Relaxed structures from a DFT study of these cases:
- methoxo(methyl)bis(methylcyclopentadienyl)hafnium adsorbed on a full inhibitor layer of ethanol (bound by EtOH → C2H5O* + ½ H2; 5.7 per nm²) on bare Ru(0001)
- the reaction Hf(MeCp)2Me(OMe) → C14H19HfO* + H* (by C-H scission; Hf(MeCp)2Me(OMe) = methoxo(methyl)bis(methylcyclopentadienyl)hafnium) at a full inhibitor layer of ethanol (bound by EtOH → C2H5O* + ½ H2; 5.7 per nm²) on bare Ru(0001)
- the reaction [C2H5O]* + Hf(MeCp)2Me(OMe) → Me* + [C2H5O]Hf(MeCp)2(OMe) (Hf(MeCp)2Me(OMe) = methoxo(methyl)bis(methylcyclopentadienyl)hafnium) at a full inhibitor layer of ethanol (bound by EtOH → C2H5O* + ½ H2; 5.7 per nm²) on bare Ru(0001)
- the reaction Hf(MeCp)2Me(OMe) → Hf(MeCp)2(OMe)* + Me* (Hf(MeCp)2Me(OMe) = methoxo(methyl)bis(methylcyclopentadienyl)hafnium) at a full inhibitor layer of ethanol (bound by EtOH → C2H5O* + ½ H2; 5.7 per nm²) on bare Ru(0001)
- methoxo(methyl)bis(methylcyclopentadienyl)hafnium adsorbed on a full inhibitor layer of ethanol (bound by EtOH → C2H5O* + ½ H2; 5.7 per nm²), less one molecule per cell, on bare Ru(0001)
- the reaction Hf(MeCp)2Me(OMe) → C14H19HfO* + H* (by C-H scission; Hf(MeCp)2Me(OMe) = methoxo(methyl)bis(methylcyclopentadienyl)hafnium) at a full inhibitor layer of ethanol (bound by EtOH → C2H5O* + ½ H2; 5.7 per nm²), less one molecule per cell, on bare Ru(0001)
- the reaction [C2H5O]* + Hf(MeCp)2Me(OMe) → Me* + [C2H5O]Hf(MeCp)2(OMe) (Hf(MeCp)2Me(OMe) = methoxo(methyl)bis(methylcyclopentadienyl)hafnium) at a full inhibitor layer of ethanol (bound by EtOH → C2H5O* + ½ H2; 5.7 per nm²), less one molecule per cell, on bare Ru(0001)

They can include metastable forms and reference structures, such as a clean host or a free molecule. Learned potentials proposed many of the starting structures, and made any amorphous part.

A slab (C32H65HfO10Ru100), relaxed in r2SCAN+rVV10 with the first 50 atoms held:
208
Lattice="13.485 0 0 -6.7425 11.6784 0 0 0 30" pbc="T T F"
Ru 0 1.557 6
Ru 2.697 1.557 6
Ru 5.394 1.557 6
Ru 8.091 1.557 6
Ru 10.788 1.557 6
Ru -1.349 3.893 6
Ru 1.348 3.893 6
Ru 4.045 3.893 6
Ru 6.742 3.893 6
Ru 9.439 3.893 6
Ru -2.697 6.229 6
Ru 0 6.229 6
Ru 2.697 6.229 6
Ru 5.394 6.229 6
Ru 8.091 6.229 6
Ru -4.046 8.564 6
Ru -1.349 8.564 6
Ru 1.348 8.564 6
Ru 4.045 8.564 6
Ru 6.742 8.564 6
Ru -5.394 10.9 6
Ru -2.697 10.9 6
Ru 0 10.9 6
Ru 2.697 10.9 6
Ru 5.394 10.9 6
Ru 1.348 0.779 8.126
Ru 4.045 0.779 8.126
Ru 6.742 0.779 8.126
Ru 9.439 0.779 8.126
Ru 12.136 0.779 8.126
Ru 0 3.114 8.126
Ru 2.697 3.114 8.126
Ru 5.394 3.114 8.126
Ru 8.091 3.114 8.126
Ru 10.788 3.114 8.126
Ru -1.349 5.45 8.126
Ru 1.348 5.45 8.126
Ru 4.045 5.45 8.126
Ru 6.742 5.45 8.126
Ru 9.439 5.45 8.126
Ru -2.697 7.786 8.126
Ru 0 7.786 8.126
Ru 2.697 7.786 8.126
Ru 5.394 7.786 8.126
Ru 8.091 7.786 8.126
Ru -4.046 10.121 8.126
Ru -1.349 10.121 8.126
Ru 1.348 10.121 8.126
Ru 4.045 10.121 8.126
Ru 6.742 10.121 8.126
Ru 2.685 1.547 10.224
Ru 0.015 1.557 10.236
Ru 5.409 1.562 10.243
Ru 10.779 1.558 10.245
Ru -1.355 3.907 10.25
Ru 4.063 3.903 10.249
Ru -0.005 6.216 10.245
Ru 2.696 6.228 10.231
Ru 8.096 6.235 10.248
Ru 6.74 8.56 10.219
Ru 0.006 10.896 10.227
Ru 8.092 1.57 10.273
Ru 1.345 3.894 10.276
Ru 6.743 3.885 10.251
Ru 9.442 3.889 10.254
Ru -2.689 6.221 10.298
Ru 5.393 6.219 10.279
Ru -4.048 8.552 10.25
Ru -1.353 8.561 10.263
Ru 1.355 8.572 10.277
Ru 4.044 8.573 10.277
Ru -5.393 10.916 10.252
Ru -2.698 10.894 10.258
Ru 2.704 10.888 10.261
Ru 5.388 10.901 10.262
Ru 1.348 0.746 12.333
Ru 4.033 0.825 12.27
Ru 6.756 0.751 12.294
Ru 9.444 0.798 12.287
Ru 12.141 0.811 12.277
Ru -0.032 3.1 12.295
Ru 2.724 3.074 12.281
Ru 5.354 3.075 12.311
Ru 8.103 3.139 12.327
Ru 10.835 3.097 12.314
Ru 6.765 5.408 12.306
Ru 9.4 5.422 12.306
Ru -1.311 5.493 12.349
Ru 1.379 5.458 12.289
Ru 4.029 5.467 12.305
Ru -0.031 7.741 12.314
Ru -2.755 7.845 12.328
Ru 2.702 7.751 12.301
Ru 5.426 7.8 12.305
Ru 8.048 7.801 12.284
Ru -4.017 10.086 12.301
Ru -1.297 10.148 12.285
Ru 1.322 10.139 12.299
Ru 6.744 10.09 12.268
Ru 4.017 10.15 12.364
O 6.747 8.674 13.843
O 4.083 2.264 13.887
O -1.319 2.418 13.876
O 8.069 4.642 13.889
O 2.745 6.189 13.855
O 0.087 10.968 13.887
O -0.409 6.459 14.012
O -3.525 9.038 14.082
C 1.282 0.681 14.449
O 3.959 10.375 14.365
H 0.313 0.31 14.796
H 1.419 1.71 14.801
H 2.445 9.045 14.835
H 2.074 0.056 14.871
H -2.024 7.273 14.997
H 4.078 8.418 14.999
H -1.691 9.387 14.974
H -2.796 10.756 14.968
H 8.935 0.429 15.081
H 7.55 1.536 15.082
C 3.469 9.325 15.15
C -2.745 9.666 15.095
H 2.453 3.928 15.199
C -1.095 6.738 15.218
C 6.788 9.097 15.204
C 4.313 2.045 15.275
C -1.311 2.665 15.271
H 6.101 3.19 15.263
C 8.146 4.689 15.312
C 2.798 6.047 15.268
H 9.413 6.414 15.257
H 7.723 9.647 15.328
H 5.954 9.791 15.348
C 0.302 11.14 15.284
H 4.808 1.074 15.385
H -1.318 3.752 15.422
H 0.995 4.889 15.448
H 10.265 4.875 15.366
C 7.961 0.629 15.535
H 10.06 2.415 15.532
H 3.852 6.008 15.568
H 11.004 0.927 15.71
H -0.373 2.279 15.683
H 8.159 3.663 15.698
C 2.053 4.808 15.708
H 7.243 5.177 15.689
C 9.392 5.425 15.722
H -1.381 5.781 15.667
H 2.361 6.945 15.713
H 0.273 8.325 15.651
H 0.74 10.221 15.683
H 3.346 1.98 15.786
C 5.181 3.136 15.845
H 4.691 4.108 15.779
H -0.669 11.283 15.772
C 10.992 2 15.926
H 5.849 7.304 15.932
H 7.62 7.31 16.052
C 6.724 7.923 16.148
C -0.227 7.515 16.185
C -3.227 9.294 16.484
H 8.103 0.796 16.609
H 0.535 6.879 16.633
H -3.217 8.212 16.633
C 3.468 9.698 16.625
H -4.244 9.647 16.656
H 2.154 4.667 16.789
H 9.452 5.538 16.809
H 2.849 10.578 16.803
H 5.43 2.932 16.891
H 11.022 2.147 17.011
H -0.829 7.94 16.991
H 4.48 9.923 16.971
H 1.327 2.409 17.136
H 12.84 0.186 17.211
H 6.655 8.272 17.182
H 3.076 8.872 17.227
H -2.58 9.752 17.238
H -5.853 11.021 17.203
H -1.696 4.833 17.49
C -6.594 11.482 17.858
C 1.273 2.128 18.178
H 9.518 3.436 18.352
H 6.467 10.708 18.498
H 9.858 0.596 18.568
C -1.513 4.782 18.553
C 0.775 0.885 18.672
H 0.577 5.536 18.739
H 2.286 3.821 19.227
H 8.934 4.838 19.246
C -0.323 5.187 19.221
C 1.808 2.855 19.278
C 9.607 3.977 19.296
C 10.444 0.476 19.486
C -2.473 4.417 19.543
H 4.169 11.163 19.46
O 11.399 1.482 19.585
Hf -0.639 2.74 19.573
C 0.949 0.888 20.069
H 9.254 3.323 20.094
H 9.757 0.512 20.339
C 1.564 2.112 20.46
C -0.514 5.009 20.605
H 0.621 0.104 20.737
C -1.838 4.529 20.803
H 0.212 5.201 21.381
H 1.864 2.385 21.461
H -2.292 4.296 21.756

A slab (C18H45O9Ru100), relaxed in r2SCAN+rVV10 with the first 50 atoms held:
172
Lattice="13.485 0 0 -6.7425 11.6784 0 0 0 25" pbc="T T F"
Ru 0 1.557 6
Ru 2.697 1.557 6
Ru 5.394 1.557 6
Ru 8.091 1.557 6
Ru 10.788 1.557 6
Ru -1.349 3.893 6
Ru 1.348 3.893 6
Ru 4.045 3.893 6
Ru 6.742 3.893 6
Ru 9.439 3.893 6
Ru -2.697 6.229 6
Ru 0 6.229 6
Ru 2.697 6.229 6
Ru 5.394 6.229 6
Ru 8.091 6.229 6
Ru -4.046 8.564 6
Ru -1.349 8.564 6
Ru 1.348 8.564 6
Ru 4.045 8.564 6
Ru 6.742 8.564 6
Ru -5.394 10.9 6
Ru -2.697 10.9 6
Ru 0 10.9 6
Ru 2.697 10.9 6
Ru 5.394 10.9 6
Ru 1.348 0.779 8.126
Ru 4.045 0.779 8.126
Ru 6.742 0.779 8.126
Ru 9.439 0.779 8.126
Ru 12.136 0.779 8.126
Ru 0 3.114 8.126
Ru 2.697 3.114 8.126
Ru 5.394 3.114 8.126
Ru 8.091 3.114 8.126
Ru 10.788 3.114 8.126
Ru -1.349 5.45 8.126
Ru 1.348 5.45 8.126
Ru 4.045 5.45 8.126
Ru 6.742 5.45 8.126
Ru 9.439 5.45 8.126
Ru -2.697 7.786 8.126
Ru 0 7.786 8.126
Ru 2.697 7.786 8.126
Ru 5.394 7.786 8.126
Ru 8.091 7.786 8.126
Ru -4.046 10.121 8.126
Ru -1.349 10.121 8.126
Ru 1.348 10.121 8.126
Ru 4.045 10.121 8.126
Ru 6.742 10.121 8.126
Ru 2.684 1.547 10.236
Ru 0.013 1.556 10.244
Ru 5.405 1.563 10.241
Ru 10.782 1.558 10.244
Ru -1.354 3.901 10.247
Ru 4.063 3.9 10.248
Ru -0.004 6.215 10.244
Ru 2.696 6.228 10.231
Ru -4.051 8.557 10.248
Ru 6.746 8.564 10.216
Ru 0.003 10.898 10.226
Ru 8.092 1.568 10.269
Ru 1.346 3.897 10.278
Ru 6.743 3.885 10.254
Ru 9.445 3.888 10.259
Ru -2.69 6.222 10.293
Ru 5.395 6.219 10.278
Ru 8.097 6.236 10.251
Ru -1.354 8.563 10.264
Ru 1.355 8.572 10.275
Ru 4.045 8.574 10.277
Ru -5.394 10.918 10.253
Ru -2.7 10.892 10.264
Ru 2.708 10.889 10.262
Ru 5.389 10.898 10.266
Ru 1.349 0.742 12.293
Ru 4.013 0.823 12.285
Ru 6.758 0.753 12.292
Ru 9.442 0.801 12.287
Ru 12.163 0.812 12.299
Ru -0.021 3.081 12.299
Ru 2.717 3.065 12.29
Ru 5.355 3.077 12.317
Ru 8.102 3.143 12.328
Ru 10.832 3.097 12.32
Ru 6.759 5.41 12.309
Ru 9.404 5.424 12.308
Ru -1.315 5.49 12.344
Ru 1.379 5.458 12.293
Ru 4.033 5.469 12.304
Ru -0.032 7.739 12.315
Ru -2.756 7.847 12.327
Ru 2.702 7.752 12.302
Ru 5.426 7.805 12.303
Ru 8.048 7.811 12.29
Ru -4.02 10.103 12.326
Ru -1.297 10.149 12.288
Ru 1.321 10.141 12.296
Ru 6.751 10.129 12.293
Ru 4.016 10.147 12.365
O 6.746 8.69 13.825
O 4.067 2.266 13.882
O -1.28 2.357 13.869
O 8.085 4.626 13.885
O 2.751 6.182 13.85
O 0.092 10.971 13.882
O -0.411 6.438 13.999
O -3.54 9.01 14.074
O 3.949 10.337 14.359
H 2.446 8.999 14.84
H 7.582 1.542 15.039
H -2.023 7.223 15.006
H 4.086 8.385 15.006
H -1.726 9.41 14.988
H -2.894 10.73 15.007
H 8.967 0.433 15.051
H 2.379 3.902 15.135
C -2.79 9.644 15.111
C -1.081 6.711 15.221
C 6.798 9.074 15.201
C 3.469 9.289 15.153
C 4.188 1.978 15.271
C -1.046 2.371 15.274
C 8.195 4.545 15.306
H 10.329 4.605 15.305
C 2.812 6.002 15.263
H 7.71 9.663 15.324
C 0.32 11.16 15.277
H 4.646 0.989 15.372
H 6.003 3.074 15.445
H 0.97 4.916 15.419
H 9.561 6.189 15.403
H 5.938 9.723 15.383
C 7.994 0.643 15.506
H -0.084 1.871 15.451
H 3.868 5.918 15.547
H 11.216 0.646 15.64
H -0.946 3.417 15.59
H 8.147 3.492 15.6
H 0.284 8.317 15.567
H 3.179 1.922 15.698
C 2.022 4.782 15.674
H 7.335 5.061 15.745
H -1.332 5.752 15.69
H 2.413 6.904 15.732
H 0.746 10.24 15.685
H 10.374 2.196 15.815
C 9.497 5.155 15.751
H -0.647 11.326 15.765
H 4.581 4.001 15.916
H 5.938 7.226 15.882
H 7.712 7.272 15.913
C 11.316 1.674 15.998
C 5.042 3.015 15.957
C -0.208 7.532 16.146
C 6.807 7.856 16.088
C -3.265 9.218 16.488
H 8.142 0.825 16.575
H 0.56 6.922 16.621
H -3.242 8.132 16.6
C 3.468 9.669 16.625
H 2.117 4.604 16.749
H -4.283 9.557 16.681
H 9.593 5.135 16.841
H 2.842 10.545 16.803
H -0.805 7.999 16.932
H 5.215 2.747 17.003
H 4.477 9.904 16.97
H 11.502 1.665 17.076
H 6.782 8.15 17.141
H 3.084 8.842 17.23
H -2.616 9.655 17.252

A slab (C32H65HfO10Ru100, net moment 0.9 μB), relaxed in r2SCAN+rVV10 with the first 50 atoms held:
208
Lattice="13.485 0 0 -6.7425 11.6784 0 0 0 30" pbc="T T F"
Ru 0 1.557 6
Ru 2.697 1.557 6
Ru 5.394 1.557 6
Ru 8.091 1.557 6
Ru 10.788 1.557 6
Ru -1.349 3.893 6
Ru 1.348 3.893 6
Ru 4.045 3.893 6
Ru 6.742 3.893 6
Ru 9.439 3.893 6
Ru -2.697 6.229 6
Ru 0 6.229 6
Ru 2.697 6.229 6
Ru 5.394 6.229 6
Ru 8.091 6.229 6
Ru -4.046 8.564 6
Ru -1.349 8.564 6
Ru 1.348 8.564 6
Ru 4.045 8.564 6
Ru 6.742 8.564 6
Ru -5.394 10.9 6
Ru -2.697 10.9 6
Ru 0 10.9 6
Ru 2.697 10.9 6
Ru 5.394 10.9 6
Ru 1.348 0.779 8.126
Ru 4.045 0.779 8.126
Ru 6.742 0.779 8.126
Ru 9.439 0.779 8.126
Ru 12.136 0.779 8.126
Ru 0 3.114 8.126
Ru 2.697 3.114 8.126
Ru 5.394 3.114 8.126
Ru 8.091 3.114 8.126
Ru 10.788 3.114 8.126
Ru -1.349 5.45 8.126
Ru 1.348 5.45 8.126
Ru 4.045 5.45 8.126
Ru 6.742 5.45 8.126
Ru 9.439 5.45 8.126
Ru -2.697 7.786 8.126
Ru 0 7.786 8.126
Ru 2.697 7.786 8.126
Ru 5.394 7.786 8.126
Ru 8.091 7.786 8.126
Ru -4.046 10.121 8.126
Ru -1.349 10.121 8.126
Ru 1.348 10.121 8.126
Ru 4.045 10.121 8.126
Ru 6.742 10.121 8.126
Ru 2.685 1.547 10.224
Ru 0.016 1.557 10.236
Ru 5.41 1.562 10.244
Ru 10.779 1.559 10.245
Ru 4.064 3.904 10.249
Ru -0.004 6.216 10.245
Ru 2.696 6.228 10.231
Ru 8.097 6.235 10.248
Ru 6.741 8.559 10.219
Ru 0.006 10.896 10.226
Ru 8.093 1.57 10.274
Ru -1.355 3.907 10.25
Ru 1.346 3.895 10.276
Ru 6.743 3.884 10.252
Ru 9.442 3.89 10.254
Ru -2.689 6.221 10.297
Ru 5.393 6.219 10.279
Ru -4.048 8.553 10.251
Ru -1.353 8.561 10.263
Ru 1.356 8.573 10.277
Ru 4.044 8.573 10.277
Ru -5.393 10.917 10.252
Ru -2.699 10.894 10.258
Ru 2.705 10.887 10.261
Ru 5.388 10.902 10.261
Ru 1.349 0.745 12.333
Ru 4.033 0.825 12.271
Ru 6.757 0.751 12.295
Ru 9.445 0.798 12.288
Ru 12.142 0.812 12.278
Ru -0.031 3.099 12.296
Ru 2.725 3.074 12.282
Ru 5.354 3.075 12.313
Ru 8.103 3.14 12.328
Ru 10.837 3.097 12.314
Ru 6.765 5.407 12.307
Ru 9.401 5.421 12.307
Ru -1.312 5.494 12.349
Ru 1.379 5.457 12.291
Ru 4.029 5.467 12.305
Ru -0.031 7.741 12.314
Ru -2.755 7.846 12.328
Ru 2.703 7.751 12.303
Ru 5.427 7.801 12.306
Ru 8.048 7.802 12.286
Ru -4.016 10.086 12.303
Ru -1.296 10.149 12.285
Ru 1.322 10.139 12.299
Ru 6.744 10.09 12.268
Ru 4.017 10.15 12.364
O 6.747 8.675 13.841
O 4.083 2.262 13.885
O -1.319 2.417 13.873
O 8.07 4.642 13.887
O 2.746 6.19 13.854
O 0.087 10.968 13.885
O -0.406 6.457 14.006
O -3.525 9.036 14.079
C 1.284 0.679 14.447
O 3.958 10.374 14.359
H 0.315 0.309 14.796
H 1.423 1.706 14.801
H 2.446 9.043 14.836
H 2.075 0.052 14.869
H -2.019 7.27 14.996
H 4.081 8.419 14.998
H -1.692 9.384 14.974
H -2.797 10.753 14.97
H 8.932 0.433 15.077
H 7.543 1.536 15.085
C 3.471 9.325 15.149
C -2.745 9.663 15.095
H 2.456 3.926 15.198
C -1.09 6.737 15.217
C 6.789 9.101 15.204
C 4.316 2.043 15.274
C -1.312 2.66 15.273
H 6.099 3.194 15.253
C 8.148 4.69 15.312
C 2.802 6.045 15.268
H 9.416 6.414 15.257
H 7.726 9.649 15.326
H 5.957 9.796 15.347
C 0.303 11.139 15.284
H 4.811 1.073 15.382
H -1.317 3.747 15.425
H 10.267 4.873 15.364
C 7.959 0.63 15.534
H 10.058 2.412 15.522
H 0.999 4.888 15.45
H 3.857 6.004 15.564
H 0.28 8.324 15.64
H 11 0.923 15.706
H -0.377 2.271 15.684
H 8.16 3.664 15.697
C 2.057 4.806 15.708
H 7.245 5.179 15.688
C 9.395 5.424 15.721
H -1.372 5.78 15.668
H 2.367 6.942 15.714
H 0.743 10.22 15.681
H 3.351 1.978 15.787
C 5.185 3.135 15.842
H 4.691 4.105 15.786
H -0.669 11.28 15.771
C 10.987 1.996 15.921
H 5.846 7.311 15.938
H 7.618 7.314 16.055
C 6.724 7.928 16.149
C -0.22 7.516 16.178
C -3.228 9.287 16.483
H 8.105 0.795 16.606
H 0.541 6.881 16.63
H -3.216 8.205 16.63
C 3.473 9.702 16.622
H -4.244 9.64 16.656
H 2.159 4.664 16.788
H 9.457 5.534 16.808
H 2.852 10.58 16.8
H 5.442 2.927 16.885
H 11.014 2.144 17.006
H -0.82 7.945 16.983
H 4.484 9.932 16.965
H 12.844 0.199 17.243
H 1.348 2.413 17.161
H 6.658 8.281 17.182
H 3.085 8.876 17.228
H -2.582 9.744 17.238
H -5.85 11.028 17.212
H -1.681 4.841 17.508
C -6.582 11.49 17.878
C 1.299 2.127 18.202
H 9.538 3.452 18.376
H 6.482 10.713 18.518
H 9.872 0.596 18.569
C -1.498 4.801 18.571
C 0.796 0.887 18.693
H 0.596 5.546 18.75
C -0.306 5.206 19.233
C 1.834 2.851 19.303
H 2.309 3.819 19.256
C 9.626 3.995 19.32
H 8.947 4.852 19.273
C 10.458 0.483 19.489
H 4.187 11.171 19.466
O 11.405 1.493 19.588
Hf -0.623 2.749 19.601
C -2.454 4.44 19.563
C 0.97 0.886 20.09
H 9.279 3.337 20.117
H 9.768 0.515 20.339
C 1.594 2.104 20.481
C -0.497 5.038 20.619
H 0.64 0.103 20.758
C -1.819 4.56 20.821
H 0.232 5.229 21.392
H 1.889 2.375 21.483
H -2.271 4.334 21.776

A slab (C18H45O9Ru100), relaxed in r2SCAN+rVV10 with the first 50 atoms held:
172
Lattice="13.485 0 0 -6.7425 11.6784 0 0 0 25" pbc="T T F"
Ru 0 1.557 6
Ru 2.697 1.557 6
Ru 5.394 1.557 6
Ru 8.091 1.557 6
Ru 10.788 1.557 6
Ru -1.349 3.893 6
Ru 1.348 3.893 6
Ru 4.045 3.893 6
Ru 6.742 3.893 6
Ru 9.439 3.893 6
Ru -2.697 6.229 6
Ru 0 6.229 6
Ru 2.697 6.229 6
Ru 5.394 6.229 6
Ru 8.091 6.229 6
Ru -4.046 8.564 6
Ru -1.349 8.564 6
Ru 1.348 8.564 6
Ru 4.045 8.564 6
Ru 6.742 8.564 6
Ru -5.394 10.9 6
Ru -2.697 10.9 6
Ru 0 10.9 6
Ru 2.697 10.9 6
Ru 5.394 10.9 6
Ru 1.348 0.779 8.126
Ru 4.045 0.779 8.126
Ru 6.742 0.779 8.126
Ru 9.439 0.779 8.126
Ru 12.136 0.779 8.126
Ru 0 3.114 8.126
Ru 2.697 3.114 8.126
Ru 5.394 3.114 8.126
Ru 8.091 3.114 8.126
Ru 10.788 3.114 8.126
Ru -1.349 5.45 8.126
Ru 1.348 5.45 8.126
Ru 4.045 5.45 8.126
Ru 6.742 5.45 8.126
Ru 9.439 5.45 8.126
Ru -2.697 7.786 8.126
Ru 0 7.786 8.126
Ru 2.697 7.786 8.126
Ru 5.394 7.786 8.126
Ru 8.091 7.786 8.126
Ru -4.046 10.121 8.126
Ru -1.349 10.121 8.126
Ru 1.348 10.121 8.126
Ru 4.045 10.121 8.126
Ru 6.742 10.121 8.126
Ru 0.018 1.561 10.232
Ru 8.084 1.559 10.248
Ru -1.343 3.915 10.234
Ru 5.371 6.232 10.246
Ru 8.11 6.236 10.232
Ru -4.052 8.56 10.25
Ru -1.339 8.562 10.241
Ru 1.338 8.556 10.246
Ru 4.043 8.571 10.247
Ru 6.738 8.576 10.244
Ru 10.779 1.545 10.257
Ru 2.699 1.564 10.268
Ru 5.389 1.554 10.264
Ru 1.362 3.889 10.251
Ru 4.037 3.891 10.256
Ru 6.745 3.88 10.256
Ru 9.433 3.894 10.261
Ru -2.695 6.227 10.267
Ru -0.003 6.221 10.255
Ru 2.698 6.228 10.252
Ru -5.393 10.896 10.261
Ru -2.696 10.916 10.253
Ru -0.008 10.915 10.296
Ru 2.706 10.916 10.253
Ru 5.39 10.888 10.271
Ru 1.359 0.711 12.32
Ru 4.082 0.789 12.303
Ru 9.382 0.791 12.333
Ru 12.112 0.797 12.282
Ru -0.036 3.101 12.265
Ru 5.384 3.128 12.29
Ru 10.845 3.101 12.277
Ru 8.104 3.183 12.335
Ru 9.413 5.422 12.323
Ru 1.36 5.454 12.284
Ru 4.016 5.458 12.284
Ru 6.705 5.505 12.255
Ru -2.706 7.824 12.283
Ru 0.014 7.762 12.298
Ru 2.705 7.824 12.3
Ru 5.424 7.765 12.306
Ru 8.052 7.778 12.309
Ru -4.002 10.086 12.297
Ru -1.379 10.112 12.325
Ru 1.361 10.08 12.282
Ru 4.011 10.097 12.321
Ru 6.753 10.187 12.331
Ru 6.759 0.802 12.364
Ru 2.72 3.089 12.379
Ru -1.343 5.489 12.355
O -1.232 2.395 13.846
O 6.698 6.983 13.868
O 2.748 9.246 13.895
O -2.716 9.261 13.883
O 8.103 1.044 13.998
O 8.581 4.441 14.028
O -6.353 11.427 14.005
O 2.61 3.139 14.357
H 1.501 5.426 14.445
O -1.298 5.589 14.352
H -0.153 7.345 14.406
H 5.314 3.893 14.53
H 10.379 3.632 14.649
H 4.085 1.792 14.907
H -5.366 9.852 14.892
C -0.391 6.4 15.005
H 1.006 10.953 15.004
C 9.4 3.902 15.061
H 2.785 0.176 15.211
C 8.045 0.31 15.213
C -0.895 2.527 15.228
C 3.611 2.736 15.242
C 6.52 6.616 15.242
C 2.953 8.837 15.25
H 5.034 9.288 15.176
C -5.822 10.811 15.169
H 0.192 2.412 15.305
H 6.843 5.576 15.341
C 0.912 5.709 15.341
H 3.073 7.749 15.264
C -2.682 8.972 15.282
H 8.926 2.982 15.419
C 4.685 3.786 15.434
H -2.577 7.889 15.399
H -1.152 3.547 15.528
H 5.448 6.672 15.461
H -0.595 9.42 15.509
H 9.053 0.289 15.646
H 4.223 4.759 15.62
H 12.095 0.501 15.659
H 6.091 1.06 15.673
H -3.641 9.263 15.718
H 10.049 5.804 15.793
H 2.051 9.088 15.822
C 4.177 9.506 15.82
H 6.82 10.593 15.838
H -1.678 10.789 15.798
C 1.926 0.012 15.865
H 0.732 4.777 15.876
H 1.556 6.354 15.945
H -0.845 6.783 15.935
H 8.359 7.511 15.87
C -1.552 9.716 15.946
H 4.046 10.587 15.855
C 11.864 1.491 16.048
H 10.784 1.642 15.999
H 1.491 0.981 16.107
C 7.064 0.965 16.161
H 3.138 2.529 16.214
C 9.599 4.891 16.186
C 7.312 7.498 16.173
H 6.93 8.516 16.18
H 5.35 3.536 16.265
H 7.399 1.965 16.442
H 8.657 5.13 16.682
H 4.387 9.14 16.83
H -4.471 11.221 16.791
H 10.281 4.468 16.929
H -1.532 9.509 17.02
H 6.947 0.368 17.069
H 12.176 1.545 17.095
H 7.254 7.102 17.19
